Relaxed structures from a DFT study of these cases:
- C in place of one Si atom in the top plane of the Si/Ti-terminated TiSi(210) surface; axes b < c < a
- C in place of one Si atom 0.7 Å below the Si/Ti-terminated TiSi(210) surface; axes b < c < a
- C in place of one Si atom 3.4 Å below the Si/Ti-terminated TiSi(210) surface; axes b < c < a
- C in place of one Si atom 5.0 Å below the Si/Ti-terminated TiSi(210) surface; axes b < c < a

They can include metastable forms, forms that only their symmetry keeps from distorting, and reference structures, such as a clean host or a free molecule. Many lattices were held, and may come from another functional. Learned potentials proposed many of the starting structures, and made any amorphous part.

A slab (1 C, 39 Si and 40 Ti atoms), relaxed in rev-vdW-DF2 with the first 24 atoms held:
80
Lattice="10.9641 0 0 -4.5495 8.8918 0 0 0 24" pbc="T T F"
Si 2.249 3.132 5.5
Si 7.063 4.437 5.5
Si -0.026 7.578 5.5
Si 4.788 8.883 5.5
Ti 0.701 1.08 5.642
Ti 4.493 4.382 5.642
Ti -1.574 5.526 5.642
Ti 2.218 8.828 5.642
Ti 3.853 1.25 6.136
Ti 8.75 2.393 6.136
Ti 1.578 5.696 6.136
Ti 6.475 6.839 6.136
Si 6.18 2.338 6.278
Si 0.03 3.644 6.278
Si 3.905 6.785 6.278
Si -2.245 8.089 6.278
Si -0.157 1.901 7.926
Si 4.657 3.206 7.926
Si -2.432 6.347 7.926
Si 2.382 7.652 7.926
Ti 2.087 3.151 8.068
Ti 6.984 4.295 8.068
Ti -0.188 7.597 8.068
Ti 4.709 8.741 8.068
Ti 1.442 0.029 8.576
Ti 6.353 1.15 8.569
Ti -0.832 4.475 8.579
Ti 4.076 5.595 8.574
Si 3.769 1.113 8.689
Si 8.592 2.408 8.698
Si 1.495 5.558 8.697
Si 6.316 6.852 8.701
Si 8.413 0.677 10.364
Si 2.263 1.978 10.363
Si 6.136 5.123 10.372
Si -0.01 6.424 10.371
Ti -0.311 1.924 10.501
Ti 4.584 3.066 10.485
Ti -2.587 6.366 10.503
Ti 2.312 7.513 10.491
Ti 7.752 3.241 10.974
Ti 1.682 4.389 10.972
Ti 5.477 7.687 10.978
Ti -0.589 8.836 10.951
Si 6.202 1.192 11.132
Si 3.924 5.646 11.143
Si -3.16 8.771 11.141
Si -0.885 4.327 11.151
Si 3.745 3.884 12.741
Si -0.133 0.763 12.766
Si -2.41 5.22 12.776
Si 1.476 8.327 12.754
Ti 8.24 0.713 12.957
Ti 2.204 1.825 12.957
Ti 5.965 5.153 12.975
Ti -0.078 6.266 12.971
Ti 5.343 2.008 13.448
Ti -0.723 3.147 13.441
Ti 3.061 6.443 13.44
Ti -3.017 7.6 13.443
Si 7.649 3.162 13.541
Si -0.746 8.786 13.499
Si 1.545 4.345 13.553
Si 5.352 7.598 13.552
Ti 3.616 3.897 15.24
Ti -0.205 0.634 15.272
Ti -2.5 5.091 15.291
Ti 1.311 8.584 15.254
Si 3.906 8.371 15.448
Si 1.338 2.7 15.466
Si 6.121 3.803 15.467
Si -0.922 7.228 15.458
Ti 3.278 1.007 15.648
C 5.344 1.909 15.611
Ti 7.757 1.884 15.668
Ti 0.66 5.259 15.696
Ti 5.61 6.319 15.683
Si -0.953 3.151 16.099
Si 2.963 6.283 16.098
Si -3.169 7.666 16.095

A slab (1 C, 39 Si and 40 Ti atoms), relaxed in rev-vdW-DF2 with the first 24 atoms held:
80
Lattice="10.9641 0 0 -4.5495 8.8918 0 0 0 24" pbc="T T F"
Si 2.249 3.132 5.5
Si 7.063 4.437 5.5
Si -0.026 7.578 5.5
Si 4.788 8.883 5.5
Ti 0.701 1.08 5.642
Ti 4.493 4.382 5.642
Ti -1.574 5.526 5.642
Ti 2.218 8.828 5.642
Ti 3.853 1.25 6.136
Ti 8.75 2.393 6.136
Ti 1.578 5.696 6.136
Ti 6.475 6.839 6.136
Si 6.18 2.338 6.278
Si 0.03 3.644 6.278
Si 3.905 6.785 6.278
Si -2.245 8.089 6.278
Si -0.157 1.901 7.926
Si 4.657 3.206 7.926
Si -2.432 6.347 7.926
Si 2.382 7.652 7.926
Ti 2.087 3.151 8.068
Ti 6.984 4.295 8.068
Ti -0.188 7.597 8.068
Ti 4.709 8.741 8.068
Ti 1.443 0.03 8.584
Ti 6.35 1.151 8.573
Ti -0.834 4.474 8.569
Ti 4.077 5.598 8.575
Si 3.769 1.113 8.702
Si 8.59 2.406 8.699
Si 1.498 5.555 8.694
Si 6.315 6.854 8.699
Si -0.01 6.421 10.349
Si 8.408 0.678 10.368
Si 2.264 1.973 10.381
Si 6.135 5.126 10.37
Ti -0.311 1.915 10.499
Ti 4.58 3.073 10.496
Ti -2.585 6.375 10.482
Ti 2.315 7.508 10.482
Ti 7.749 3.244 10.979
Ti 1.684 4.387 10.976
Ti 5.475 7.689 10.982
Ti -0.596 8.824 10.978
Si 6.189 1.205 11.138
Si -0.88 4.318 11.126
Si 3.923 5.641 11.144
Si -3.159 8.765 11.163
Si -2.426 5.208 12.715
Si 1.495 8.339 12.73
Si -0.139 0.776 12.771
Si 3.748 3.879 12.767
Ti 8.245 0.746 12.96
Ti 2.202 1.798 12.994
Ti 5.955 5.183 12.971
Ti -0.082 6.275 12.95
Ti 5.33 1.988 13.445
Ti -0.738 3.175 13.428
Ti 3.056 6.45 13.431
Ti -2.989 7.591 13.482
Si -0.726 8.729 13.549
Si 7.629 3.18 13.557
Si 1.544 4.349 13.56
Si 5.353 7.623 13.564
C -0.701 7.186 14.92
Ti -2.362 5.325 15.205
Ti 1.228 8.317 15.221
Ti -0.231 0.687 15.285
Ti 3.62 3.942 15.276
Si 6.232 3.949 15.443
Si 3.864 8.385 15.431
Si 1.338 2.761 15.481
Ti 0.532 5.479 15.58
Ti 2.945 0.685 15.68
Ti 7.898 1.943 15.702
Ti 5.56 6.376 15.713
Si 5.242 1.824 16.082
Si -0.931 3.313 16.09
Si 2.906 6.303 16.099
Si -3.298 7.678 16.127

A slab (1 C, 39 Si and 40 Ti atoms), relaxed in rev-vdW-DF2 with the first 24 atoms held:
80
Lattice="10.9641 0 0 -4.5495 8.8918 0 0 0 24" pbc="T T F"
Si 2.249 3.132 5.5
Si 7.063 4.437 5.5
Si -0.026 7.578 5.5
Si 4.788 8.883 5.5
Ti 0.701 1.08 5.642
Ti 4.493 4.382 5.642
Ti -1.574 5.526 5.642
Ti 2.218 8.828 5.642
Ti 3.853 1.25 6.136
Ti 8.75 2.393 6.136
Ti 1.578 5.696 6.136
Ti 6.475 6.839 6.136
Si 6.18 2.338 6.278
Si 0.03 3.644 6.278
Si 3.905 6.785 6.278
Si -2.245 8.089 6.278
Si -0.157 1.901 7.926
Si 4.657 3.206 7.926
Si -2.432 6.347 7.926
Si 2.382 7.652 7.926
Ti 2.087 3.151 8.068
Ti 6.984 4.295 8.068
Ti -0.188 7.597 8.068
Ti 4.709 8.741 8.068
Ti 1.443 0.031 8.575
Ti 6.35 1.151 8.576
Ti -0.833 4.476 8.569
Ti 4.077 5.597 8.575
Si 3.77 1.113 8.698
Si 8.591 2.405 8.696
Si 1.497 5.557 8.698
Si 6.315 6.853 8.696
Si 8.407 0.675 10.369
Si 2.264 1.981 10.374
Si 6.136 5.124 10.366
Si -0.011 6.423 10.367
Ti -0.313 1.917 10.495
Ti 4.585 3.068 10.498
Ti -2.586 6.376 10.48
Ti 2.31 7.508 10.495
Ti 7.749 3.235 10.969
Ti 1.686 4.391 10.981
Ti 5.478 7.687 10.974
Ti -0.596 8.833 10.972
Si 6.193 1.195 11.147
Si -0.875 4.317 11.126
Si 3.926 5.644 11.145
Si -3.162 8.776 11.138
Si -2.429 5.188 12.698
Si -0.133 0.772 12.763
Si 3.75 3.886 12.765
Si 1.47 8.325 12.752
Ti 8.244 0.717 12.969
Ti 2.209 1.811 12.978
Ti 5.969 5.17 12.968
Ti -0.116 6.27 12.979
Ti 5.33 1.993 13.447
Ti -0.722 3.166 13.429
Ti 3.067 6.457 13.438
Ti -2.98 7.581 13.412
Si 7.641 3.155 13.544
Si -0.738 8.743 13.543
Si 1.55 4.364 13.57
Si 5.373 7.61 13.551
C -0.969 7.207 15.078
Ti -2.366 5.193 15.181
Ti 1.217 8.305 15.246
Ti -0.136 0.627 15.272
Ti 3.652 3.938 15.273
Si 6.254 3.948 15.44
Si 3.907 8.372 15.446
Si 1.36 2.769 15.47
Ti 0.51 5.482 15.595
Ti 3.021 0.788 15.659
Ti 7.923 1.926 15.694
Ti 5.688 6.403 15.694
Si -2.946 7.593 16.012
Si 5.298 1.837 16.105
Si -0.896 3.255 16.095
Si 2.939 6.29 16.092

A slab (1 C, 39 Si and 40 Ti atoms), relaxed in rev-vdW-DF2 with the first 24 atoms held:
80
Lattice="10.9641 0 0 -4.5495 8.8918 0 0 0 24" pbc="T T F"
Si 2.249 3.132 5.5
Si 7.063 4.437 5.5
Si -0.026 7.578 5.5
Si 4.788 8.883 5.5
Ti 0.701 1.08 5.642
Ti 4.493 4.382 5.642
Ti -1.574 5.526 5.642
Ti 2.218 8.828 5.642
Ti 3.853 1.25 6.136
Ti 8.75 2.393 6.136
Ti 1.578 5.696 6.136
Ti 6.475 6.839 6.136
Si 6.18 2.338 6.278
Si 0.03 3.644 6.278
Si 3.905 6.785 6.278
Si -2.245 8.089 6.278
Si -0.157 1.901 7.926
Si 4.657 3.206 7.926
Si -2.432 6.347 7.926
Si 2.382 7.652 7.926
Ti 2.087 3.151 8.068
Ti 6.984 4.295 8.068
Ti -0.188 7.597 8.068
Ti 4.709 8.741 8.068
Ti 1.445 0.034 8.571
Ti 6.35 1.148 8.563
Ti -0.839 4.471 8.599
Ti 4.076 5.6 8.568
Si 3.77 1.112 8.69
Si 8.589 2.406 8.688
Si 1.489 5.556 8.694
Si 6.325 6.861 8.694
Si 6.122 5.127 10.331
Si 8.414 0.682 10.355
Si 2.266 1.989 10.36
Si -0.024 6.42 10.365
Ti -0.318 1.954 10.498
Ti 4.588 3.065 10.487
Ti 2.31 7.509 10.484
Ti -2.597 6.317 10.647
Ti 7.729 3.259 10.932
Ti 1.668 4.397 10.97
Ti 5.489 7.694 10.958
Ti -0.589 8.838 10.96
Si 6.205 1.192 11.124
Si 3.931 5.653 11.135
Si -3.148 8.777 11.129
Si -0.958 4.369 11.194
Si -0.105 0.795 12.746
Si 1.474 8.313 12.739
Si 3.812 3.919 12.753
C -2.34 5.375 12.774
Ti 8.263 0.738 12.936
Ti 2.228 1.852 12.947
Ti 6.147 5.213 12.89
Ti -0.213 6.231 12.947
Ti 5.394 2.018 13.409
Ti -0.704 3.204 13.411
Si 7.702 3.226 13.445
Ti 3.112 6.475 13.432
Ti -2.949 7.495 13.351
Si 1.575 4.39 13.52
Si 5.409 7.624 13.518
Si -0.719 8.811 13.52
Ti -2.409 5.149 15.001
Ti -0.161 0.684 15.241
Ti 3.662 3.962 15.246
Ti 1.382 8.398 15.242
Si 6.264 3.96 15.34
Si 1.361 2.774 15.418
Si -0.903 7.218 15.43
Si 3.967 8.403 15.428
Ti 7.94 1.961 15.597
Ti 5.664 6.384 15.645
Ti 3.007 0.878 15.661
Ti 0.724 5.319 15.667
Si -3.149 7.66 16.025
Si 5.319 1.879 16.069
Si -0.891 3.272 16.051
Si 3.03 6.32 16.094

A slab (1 C, 39 Si and 40 Ti atoms), relaxed in rev-vdW-DF2 with the first 24 atoms held:
80
Lattice="10.9641 0 0 -4.5495 8.8918 0 0 0 24" pbc="T T F"
Si 2.249 3.132 5.5
Si 7.063 4.437 5.5
Si -0.026 7.578 5.5
Si 4.788 8.883 5.5
Ti 0.701 1.08 5.642
Ti 4.493 4.382 5.642
Ti -1.574 5.526 5.642
Ti 2.218 8.828 5.642
Ti 3.853 1.25 6.136
Ti 8.75 2.393 6.136
Ti 1.578 5.696 6.136
Ti 6.475 6.839 6.136
Si 6.18 2.338 6.278
Si 0.03 3.644 6.278
Si 3.905 6.785 6.278
Si -2.245 8.089 6.278
Si -0.157 1.901 7.926
Si 4.657 3.206 7.926
Si -2.432 6.347 7.926
Si 2.382 7.652 7.926
Ti 2.087 3.151 8.068
Ti 6.984 4.295 8.068
Ti -0.188 7.597 8.068
Ti 4.709 8.741 8.068
Ti 1.433 0.028 8.567
Ti 6.351 1.149 8.559
Ti -0.836 4.474 8.571
Si 3.767 1.113 8.687
Si 8.592 2.402 8.691
Si 1.484 5.556 8.663
Ti 4.049 5.598 8.739
Si 6.307 6.839 8.706
Si 8.421 0.661 10.354
Si 2.265 1.992 10.354
Si 6.082 5.135 10.387
Si 0.022 6.441 10.355
Ti -0.31 1.92 10.479
Ti 4.584 3.089 10.461
Ti -2.585 6.352 10.483
Ti 2.432 7.4 10.514
Ti 1.847 4.482 10.925
Ti -0.59 8.844 10.949
Ti 7.763 3.258 10.955
Ti 5.378 7.575 10.988
Si 6.21 1.195 11.106
Si -0.823 4.335 11.126
C 3.856 5.661 11.095
Si -3.18 8.756 11.112
Si 3.801 3.979 12.64
Si -0.102 0.786 12.732
Si -2.37 5.222 12.736
Si 1.516 8.331 12.714
Ti 8.278 0.728 12.939
Ti 2.25 1.845 12.921
Ti 6.004 5.204 12.935
Ti -0.034 6.279 12.929
Ti 3.16 6.439 13.222
Ti 5.362 2.039 13.384
Ti -0.689 3.17 13.411
Ti -2.963 7.611 13.411
Si 7.676 3.173 13.518
Si 1.602 4.363 13.483
Si 5.41 7.631 13.54
Si -0.688 8.806 13.508
Ti -0.146 0.663 15.237
Ti 3.673 3.936 15.164
Ti -2.419 5.107 15.243
Ti 1.386 8.385 15.218
Si 1.381 2.755 15.397
Si 6.246 3.943 15.401
Si -0.901 7.2 15.413
Si 3.971 8.391 15.414
Ti 3.009 0.855 15.649
Ti 0.733 5.298 15.622
Ti 7.938 1.93 15.656
Ti 5.665 6.373 15.664
Si 3.034 6.295 15.98
Si 5.305 1.86 16.058
Si -0.86 3.216 16.075
Si -3.142 7.662 16.083
